Relaxed structures: P63/mmc Zr2InN(0001) on R-3c Al2O3(0001)

9 cells of Zr2InN(0001) on 4 of Al2O3(0001), with [2-1-10] along [1-210]; the film is strained by −3.6% and −3.6% in the plane and +2.4% along its normal. The learned potential PET-MAD placed the film on the substrate, for up to three pairs of terminations. DFT then relaxed up to 6 Å on each side of the interface, with the rest of the substrate held and the rest of the film rigid, and the same atoms of each slab alone.

The interface (64 Al, 18 In, 18 N, 96 O and 36 Zr atoms), relaxed in r2SCAN+rVV10:
232
Lattice="9.4981 0 0 -4.7491 8.2256 0 0 0 44.8" pbc="T T F"
Al 0.001 2.742 7.024
Al 4.75 2.742 7.024
Al -2.374 6.855 7.024
Al 2.375 6.855 7.024
O 3.249 0.062 7.217
O 7.998 0.062 7.217
O 0.804 1.268 7.217
O 5.553 1.268 7.217
O 3.071 2.781 7.216
O 7.82 2.781 7.216
O 0.875 4.175 7.217
O 5.624 4.175 7.217
O -1.571 5.381 7.217
O 3.178 5.381 7.217
O 0.697 6.894 7.216
O 5.446 6.894 7.216
Al 2.375 1.37 8.1
Al 7.124 1.37 8.1
Al 0 5.483 8.1
Al 4.749 5.483 8.1
Al 0 0 8.363
Al 4.749 0 8.363
Al -2.374 4.112 8.363
Al 2.375 4.112 8.363
O 1.637 0.089 9.364
O 6.386 0.089 9.364
O 3.853 1.371 9.365
O 8.602 1.371 9.365
O 1.634 2.649 9.363
O 6.383 2.649 9.363
O -0.737 4.202 9.364
O 4.012 4.202 9.364
O 1.478 5.484 9.365
O 6.227 5.484 9.365
O -0.74 6.762 9.363
O 4.009 6.762 9.363
Al 0 2.741 10.238
Al 4.749 2.741 10.238
Al -2.375 6.854 10.238
Al 2.375 6.854 10.238
Al 2.374 1.371 10.695
Al 7.123 1.371 10.695
Al 0 5.484 10.695
Al 4.749 5.484 10.695
O 0.727 1.482 11.541
O 5.476 1.482 11.541
O -1.454 2.742 11.541
O 3.295 2.742 11.541
O 0.727 4.001 11.541
O 5.476 4.001 11.541
O -1.647 5.595 11.541
O 3.102 5.595 11.541
O -3.829 6.855 11.541
O 0.92 6.855 11.541
O -1.647 8.114 11.541
O 3.102 8.114 11.541
Al 0 0 12.379
Al 4.749 0 12.379
Al -2.375 4.113 12.379
Al 2.375 4.113 12.379
Al 0 2.742 12.861
Al 4.749 2.742 12.861
Al -2.375 6.855 12.861
Al 2.374 6.855 12.861
O 1.454 0 13.7
O 6.203 0 13.7
O -0.727 1.26 13.7
O 4.022 1.26 13.7
O 1.647 2.853 13.7
O 6.396 2.853 13.7
O -0.92 4.113 13.7
O 3.829 4.113 13.7
O -3.102 5.372 13.7
O 1.647 5.372 13.7
O -0.727 6.966 13.7
O 4.022 6.966 13.7
Al 2.374 1.371 14.538
Al 7.124 1.371 14.538
Al 0 5.484 14.538
Al 4.749 5.484 14.538
Al 0 0 15.02
Al 4.749 0 15.02
Al -2.375 4.113 15.02
Al 2.375 4.113 15.02
O 3.102 0.111 15.858
O 7.851 0.111 15.858
O 0.92 1.371 15.858
O 5.669 1.371 15.858
O 3.102 2.631 15.858
O 7.851 2.631 15.858
O 0.727 4.224 15.858
O 5.476 4.224 15.858
O -1.454 5.484 15.858
O 3.295 5.484 15.858
O 0.727 6.743 15.858
O 5.476 6.743 15.858
Al 0 2.742 16.696
Al 4.749 2.742 16.696
Al -2.375 6.855 16.696
Al 2.374 6.855 16.696
Al 2.374 1.371 17.179
Al 7.124 1.371 17.179
Al 0 5.484 17.179
Al 4.749 5.484 17.179
O -0.727 1.482 18.017
O 4.022 1.482 18.017
O 1.454 2.742 18.017
O 6.203 2.742 18.017
O -0.727 4.001 18.017
O 4.022 4.001 18.017
O -3.102 5.595 18.017
O 1.647 5.595 18.017
O -0.92 6.855 18.017
O 3.829 6.855 18.017
O -3.102 8.114 18.017
O 1.647 8.114 18.017
Al 4.748 0 18.832
Al -0.001 0.003 18.854
Al -2.373 4.112 18.859
Al 2.373 4.11 18.858
Al -0.001 2.742 19.329
Al 4.749 2.756 19.338
Al -2.389 6.848 19.337
Al 2.385 6.846 19.337
O 8.006 0.009 20.194
O 0.726 1.274 20.177
O 5.478 1.287 20.193
O -1.634 2.847 20.192
O 3.107 2.82 20.19
O 0.903 4.107 20.186
O 5.662 4.134 20.195
O -1.621 5.394 20.2
O 3.127 5.366 20.189
O 5.456 6.944 20.186
O 0.748 6.953 20.193
O -1.477 8.211 20.187
Al 2.335 1.369 21.149
Al 7.137 1.405 21.159
Al 0.022 5.454 21.157
Al 4.747 5.48 21.227
Al -0.006 8.224 21.394
Al 4.72 8.18 21.442
Al 2.424 4.114 21.451
Al -2.4 4.157 21.457
O 1.544 0.113 22.302
O 6.45 2.72 22.337
O 1.503 5.403 22.32
O 3.953 6.786 22.345
O 6.266 0.221 22.369
O 3.793 1.21 22.355
O 8.644 1.268 22.359
O 1.697 2.74 22.353
O 4.016 4.138 22.351
O -0.847 4.211 22.387
O 6.272 5.521 22.353
O -0.582 6.792 22.37
Al 4.754 2.6 22.784
Al 0.007 2.728 22.765
Al -2.277 6.936 22.776
Al 2.256 6.92 22.773
Zr 6.335 0.843 24.842
Zr -0.056 6.347 24.814
Zr 3.152 0.906 24.852
Zr -0.058 0.892 25.005
Zr -1.586 3.636 24.972
Zr 1.56 3.567 25.027
Zr 4.696 3.675 25.247
Zr -3.237 6.314 25.218
Zr 3.192 6.348 25.231
N -0.03 8.181 26.211
N -0.031 2.7 26.349
N 6.319 2.695 26.31
N -1.589 5.441 26.33
N 1.542 5.43 26.293
N -3.195 8.198 26.303
N 3.127 2.675 26.35
N 3.13 8.2 26.352
N 4.718 5.449 26.543
Zr 4.729 1.748 27.572
Zr 1.551 1.779 27.625
Zr 7.875 1.791 27.612
Zr -0.031 4.537 27.61
Zr -1.588 7.293 27.563
Zr 1.51 7.277 27.563
Zr 3.099 4.516 27.684
Zr 6.333 4.511 27.67
Zr 4.722 7.306 27.676
In -0.028 0.868 30.148
In 3.138 0.868 30.148
In 6.304 0.868 30.148
In -1.611 3.61 30.148
In 1.555 3.61 30.148
In 4.721 3.61 30.148
In -3.194 6.352 30.148
In -0.028 6.352 30.148
In 3.138 6.352 30.148
Zr 1.555 1.784 32.659
Zr 4.721 1.784 32.659
Zr 7.887 1.784 32.659
Zr -0.028 4.526 32.659
Zr 3.138 4.526 32.659
Zr 6.304 4.526 32.659
Zr -1.611 7.268 32.659
Zr 1.555 7.268 32.659
Zr 4.721 7.268 32.659
N -0.028 2.698 33.965
N 3.138 2.698 33.965
N 6.304 2.698 33.965
N -1.611 5.44 33.965
N 1.555 5.44 33.965
N 4.721 5.44 33.965
N -3.194 8.181 33.965
N -0.028 8.181 33.965
N 3.138 8.181 33.965
Zr -0.029 0.871 35.242
Zr 3.137 0.871 35.242
Zr 6.303 0.871 35.242
Zr -1.612 3.613 35.242
Zr 1.554 3.613 35.242
Zr 4.72 3.613 35.242
Zr -3.195 6.355 35.242
Zr -0.029 6.355 35.242
Zr 3.137 6.355 35.242
In 1.549 1.775 37.795
In 4.715 1.775 37.795
In 7.881 1.775 37.795
In -0.034 4.517 37.795
In 3.132 4.517 37.795
In 6.298 4.517 37.795
In -1.617 7.259 37.795
In 1.549 7.259 37.795
In 4.715 7.259 37.795

The strained slab of P63/mmc Zr2InN(0001) alone (18 In, 18 N and 36 Zr atoms), relaxed in r2SCAN+rVV10:
72
Lattice="9.4981 0 0 -4.7491 8.2256 0 0 0 25.92" pbc="T T F"
Zr -0.096 0.859 6.581
Zr 3.07 0.859 6.581
Zr 6.236 0.859 6.581
Zr -1.679 3.601 6.581
Zr 1.486 3.601 6.581
Zr 4.653 3.601 6.581
Zr -3.263 6.343 6.581
Zr -0.097 6.343 6.581
Zr 3.07 6.343 6.581
N -0.09 2.683 7.874
N 3.077 2.683 7.874
N 6.243 2.683 7.874
N -1.673 5.425 7.874
N 1.493 5.425 7.874
N 4.66 5.425 7.874
N -3.256 8.167 7.874
N -0.09 8.167 7.874
N 3.077 8.167 7.874
Zr 1.492 1.77 9.148
Zr 4.658 1.77 9.148
Zr 7.824 1.77 9.148
Zr -0.091 4.512 9.148
Zr 3.075 4.512 9.148
Zr 6.241 4.512 9.148
Zr -1.674 7.254 9.148
Zr 1.492 7.254 9.148
Zr 4.658 7.254 9.148
In -0.085 0.852 11.672
In 3.081 0.852 11.672
In 6.247 0.852 11.672
In -1.668 3.594 11.672
In 1.498 3.594 11.672
In 4.664 3.594 11.672
In -3.251 6.336 11.672
In -0.085 6.336 11.672
In 3.081 6.336 11.672
Zr 1.498 1.768 14.183
Zr 4.665 1.768 14.183
Zr 7.83 1.768 14.183
Zr -0.085 4.51 14.183
Zr 3.082 4.51 14.183
Zr 6.247 4.51 14.183
Zr -1.668 7.252 14.183
Zr 1.498 7.252 14.183
Zr 4.665 7.252 14.183
N -0.085 2.682 15.489
N 3.081 2.682 15.489
N 6.247 2.682 15.489
N -1.668 5.424 15.489
N 1.498 5.424 15.489
N 4.665 5.424 15.489
N -3.251 8.166 15.489
N -0.085 8.166 15.489
N 3.081 8.166 15.489
Zr -0.086 0.855 16.766
Zr 3.08 0.855 16.766
Zr 6.246 0.855 16.766
Zr -1.669 3.597 16.766
Zr 1.497 3.597 16.766
Zr 4.663 3.597 16.766
Zr -3.252 6.339 16.766
Zr -0.086 6.339 16.766
Zr 3.08 6.339 16.766
In 1.492 1.759 19.319
In 4.658 1.759 19.319
In 7.824 1.759 19.319
In -0.091 4.501 19.319
In 3.075 4.501 19.319
In 6.241 4.501 19.319
In -1.674 7.243 19.319
In 1.492 7.243 19.319
In 4.658 7.243 19.319

The interface (64 Al, 18 In, 18 N, 96 O and 36 Zr atoms), relaxed in r2SCAN+rVV10:
232
Lattice="9.4981 0 0 -4.7491 8.2256 0 0 0 44.8" pbc="T T F"
Al 0.001 2.742 6.855
Al 4.75 2.742 6.855
Al -2.374 6.855 6.855
Al 2.375 6.855 6.855
O 3.249 0.062 7.048
O 7.998 0.062 7.048
O 0.804 1.268 7.048
O 5.553 1.268 7.048
O 3.071 2.781 7.047
O 7.82 2.781 7.047
O 0.875 4.175 7.048
O 5.624 4.175 7.048
O -1.571 5.381 7.048
O 3.178 5.381 7.048
O 0.697 6.894 7.047
O 5.446 6.894 7.047
Al 2.375 1.37 7.93
Al 7.124 1.37 7.93
Al 0 5.483 7.93
Al 4.749 5.483 7.93
Al 0 0 8.194
Al 4.749 0 8.194
Al -2.374 4.112 8.194
Al 2.375 4.112 8.194
O 1.637 0.089 9.194
O 6.386 0.089 9.194
O 3.853 1.371 9.195
O 8.602 1.371 9.195
O 1.634 2.649 9.194
O 6.383 2.649 9.194
O -0.737 4.202 9.194
O 4.012 4.202 9.194
O 1.478 5.484 9.195
O 6.227 5.484 9.195
O -0.74 6.762 9.194
O 4.009 6.762 9.194
Al 0 2.741 10.069
Al 4.749 2.741 10.069
Al -2.375 6.854 10.069
Al 2.375 6.854 10.069
Al 2.374 1.371 10.526
Al 7.123 1.371 10.526
Al 0 5.484 10.526
Al 4.749 5.484 10.526
O 0.727 1.482 11.371
O 5.476 1.482 11.371
O -1.454 2.742 11.371
O 3.295 2.742 11.371
O 0.727 4.001 11.371
O 5.476 4.001 11.371
O -1.647 5.595 11.371
O 3.102 5.595 11.371
O -3.829 6.855 11.371
O 0.92 6.855 11.371
O -1.647 8.114 11.371
O 3.102 8.114 11.371
Al 0 0 12.21
Al 4.749 0 12.21
Al -2.375 4.113 12.21
Al 2.375 4.113 12.21
Al 0 2.742 12.692
Al 4.749 2.742 12.692
Al -2.375 6.855 12.692
Al 2.374 6.855 12.692
O 1.454 0 13.53
O 6.203 0 13.53
O -0.727 1.26 13.53
O 4.022 1.26 13.53
O 1.647 2.853 13.53
O 6.396 2.853 13.53
O -0.92 4.113 13.53
O 3.829 4.113 13.53
O -3.102 5.372 13.53
O 1.647 5.372 13.53
O -0.727 6.966 13.53
O 4.022 6.966 13.53
Al 2.374 1.371 14.368
Al 7.124 1.371 14.368
Al 0 5.484 14.368
Al 4.749 5.484 14.368
Al 0 0 14.851
Al 4.749 0 14.851
Al -2.375 4.113 14.851
Al 2.375 4.113 14.851
O 3.102 0.111 15.689
O 7.851 0.111 15.689
O 0.92 1.371 15.689
O 5.669 1.371 15.689
O 3.102 2.631 15.689
O 7.851 2.631 15.689
O 0.727 4.224 15.689
O 5.476 4.224 15.689
O -1.454 5.484 15.689
O 3.295 5.484 15.689
O 0.727 6.743 15.689
O 5.476 6.743 15.689
Al 0 2.742 16.527
Al 4.749 2.742 16.527
Al -2.375 6.855 16.527
Al 2.374 6.855 16.527
Al 2.374 1.371 17.01
Al 7.124 1.371 17.01
Al 0 5.484 17.01
Al 4.749 5.484 17.01
O -0.727 1.482 17.848
O 4.022 1.482 17.848
O 1.454 2.742 17.848
O 6.203 2.742 17.848
O -0.727 4.001 17.848
O 4.022 4.001 17.848
O -3.102 5.595 17.848
O 1.647 5.595 17.848
O -0.92 6.855 17.848
O 3.829 6.855 17.848
O -3.102 8.114 17.848
O 1.647 8.114 17.848
Al 0 0 18.697
Al 4.749 -0.001 18.681
Al -2.374 4.114 18.679
Al 2.373 4.113 18.682
Al -0.001 2.74 19.167
Al 4.749 2.741 19.159
Al -2.376 6.856 19.166
Al 2.376 6.853 19.161
O 3.262 0.015 20.031
O 0.738 1.267 20.045
O 5.486 1.276 20.028
O 3.115 2.831 20.031
O 7.849 2.824 20.014
O 0.911 4.118 20.002
O 5.644 4.115 20.016
O -1.637 5.379 19.995
O 3.124 5.389 20.026
O -4.017 6.961 20.046
O 0.732 6.954 20.006
O 3.28 8.22 20.043
Al 2.371 1.374 21.025
Al 7.129 1.374 21.013
Al -0.008 5.482 20.987
Al 4.753 5.479 21.01
Al 0 0 21.309
Al -2.376 4.118 21.259
Al 2.365 4.109 21.266
Al 0.001 8.222 21.264
O -0.801 4.208 22.112
O 1.495 5.426 22.143
O 6.25 5.433 22.134
O -0.7 6.813 22.126
O 6.324 0.105 22.161
O 3.886 1.293 22.209
O 8.626 1.312 22.211
O 1.672 2.699 22.166
O 6.419 2.715 22.174
O 3.931 4.207 22.176
O 4.048 6.807 22.234
O 1.562 0.098 22.266
Al 4.745 2.744 22.5
Al 2.352 6.851 22.514
Al -0.003 2.764 22.562
Al -2.353 6.829 22.562
In 1.363 0.662 25.025
In 4.48 6.192 25.034
In 4.498 0.727 25.143
In 7.688 0.726 25.068
In 2.961 3.446 25.163
In 6.097 3.427 25.186
In -0.245 3.452 25.218
In -1.817 6.185 25.219
In 1.35 6.173 25.174
Zr 4.514 8.012 27.634
Zr 1.35 2.518 27.689
Zr 7.679 2.521 27.691
Zr -0.233 5.267 27.684
Zr 2.931 5.268 27.69
Zr 6.085 5.271 27.678
Zr -1.823 8.012 27.704
Zr 1.344 8.011 27.684
Zr 4.512 2.527 27.758
N -0.236 1.605 29.002
N 2.923 1.61 29.002
N 6.104 1.605 29.004
N 1.348 4.349 28.999
N -1.826 4.354 28.994
N 4.511 4.359 29.002
N -3.409 7.099 28.997
N -0.237 7.098 28.999
N 2.933 7.101 28.999
Zr 1.343 0.699 30.286
Zr 4.509 0.699 30.286
Zr 7.675 0.699 30.286
Zr -0.24 3.441 30.286
Zr 2.926 3.441 30.286
Zr 6.092 3.441 30.286
Zr -1.823 6.183 30.286
Zr 1.343 6.183 30.286
Zr 4.509 6.183 30.286
In 1.346 2.526 32.801
In 4.512 2.526 32.801
In 7.678 2.526 32.801
In -0.237 5.268 32.801
In 2.929 5.268 32.801
In 6.095 5.268 32.801
In -1.82 8.009 32.801
In 1.346 8.009 32.801
In 4.512 8.009 32.801
Zr 1.347 0.7 35.304
Zr 4.513 0.7 35.304
Zr 7.679 0.7 35.304
Zr -0.236 3.442 35.304
Zr 2.93 3.442 35.304
Zr 6.096 3.442 35.304
Zr -1.819 6.184 35.304
Zr 1.347 6.184 35.304
Zr 4.513 6.184 35.304
N -0.235 1.616 36.556
N 2.932 1.616 36.556
N 6.098 1.616 36.556
N -1.818 4.358 36.556
N 1.348 4.358 36.556
N 4.514 4.358 36.556
N -3.401 7.099 36.556
N -0.235 7.099 36.556
N 2.932 7.099 36.556
Zr 1.349 2.532 37.869
Zr 4.515 2.532 37.869
Zr 7.681 2.532 37.869
Zr -0.234 5.274 37.869
Zr 2.932 5.274 37.869
Zr 6.098 5.274 37.869
Zr -1.817 8.015 37.869
Zr 1.349 8.015 37.869
Zr 4.515 8.015 37.869

The strained slab of P63/mmc Zr2InN(0001) alone (18 In, 18 N and 36 Zr atoms), relaxed in r2SCAN+rVV10:
72
Lattice="9.4981 0 0 -4.7491 8.2256 0 0 0 25.92" pbc="T T F"
In 1.325 0.682 6.584
In 4.491 0.682 6.584
In 7.657 0.682 6.584
In -0.258 3.424 6.584
In 2.908 3.424 6.584
In 6.074 3.424 6.584
In -1.841 6.166 6.584
In 1.325 6.166 6.584
In 4.491 6.166 6.584
Zr 1.334 2.508 9.138
Zr 4.5 2.508 9.138
Zr 7.666 2.508 9.138
Zr -0.249 5.25 9.138
Zr 2.917 5.25 9.138
Zr 6.083 5.25 9.138
Zr -1.832 7.992 9.138
Zr 1.334 7.992 9.138
Zr 4.5 7.992 9.138
N -0.249 1.594 10.454
N 2.917 1.594 10.454
N 6.083 1.594 10.454
N -1.832 4.336 10.454
N 1.334 4.336 10.454
N 4.5 4.336 10.454
N -3.415 7.078 10.454
N -0.249 7.078 10.454
N 2.917 7.078 10.454
Zr 1.33 0.682 11.737
Zr 4.496 0.682 11.737
Zr 7.662 0.682 11.737
Zr -0.253 3.424 11.737
Zr 2.913 3.424 11.737
Zr 6.079 3.424 11.737
Zr -1.836 6.166 11.737
Zr 1.33 6.166 11.737
Zr 4.496 6.166 11.737
In 1.333 2.509 14.252
In 4.499 2.509 14.252
In 7.665 2.509 14.252
In -0.25 5.251 14.252
In 2.916 5.251 14.252
In 6.082 5.251 14.252
In -1.833 7.993 14.252
In 1.333 7.993 14.252
In 4.499 7.993 14.252
Zr 1.334 0.684 16.755
Zr 4.5 0.684 16.755
Zr 7.666 0.684 16.755
Zr -0.249 3.426 16.755
Zr 2.917 3.426 16.755
Zr 6.083 3.426 16.755
Zr -1.832 6.168 16.755
Zr 1.334 6.168 16.755
Zr 4.5 6.168 16.755
N -0.248 1.599 18.007
N 2.918 1.599 18.007
N 6.084 1.599 18.007
N -1.831 4.341 18.007
N 1.335 4.341 18.007
N 4.501 4.341 18.007
N -3.414 7.083 18.007
N -0.248 7.083 18.007
N 2.918 7.083 18.007
Zr 1.336 2.515 19.32
Zr 4.502 2.515 19.32
Zr 7.668 2.515 19.32
Zr -0.247 5.257 19.32
Zr 2.919 5.257 19.32
Zr 6.085 5.257 19.32
Zr -1.83 7.999 19.32
Zr 1.336 7.999 19.32
Zr 4.502 7.999 19.32
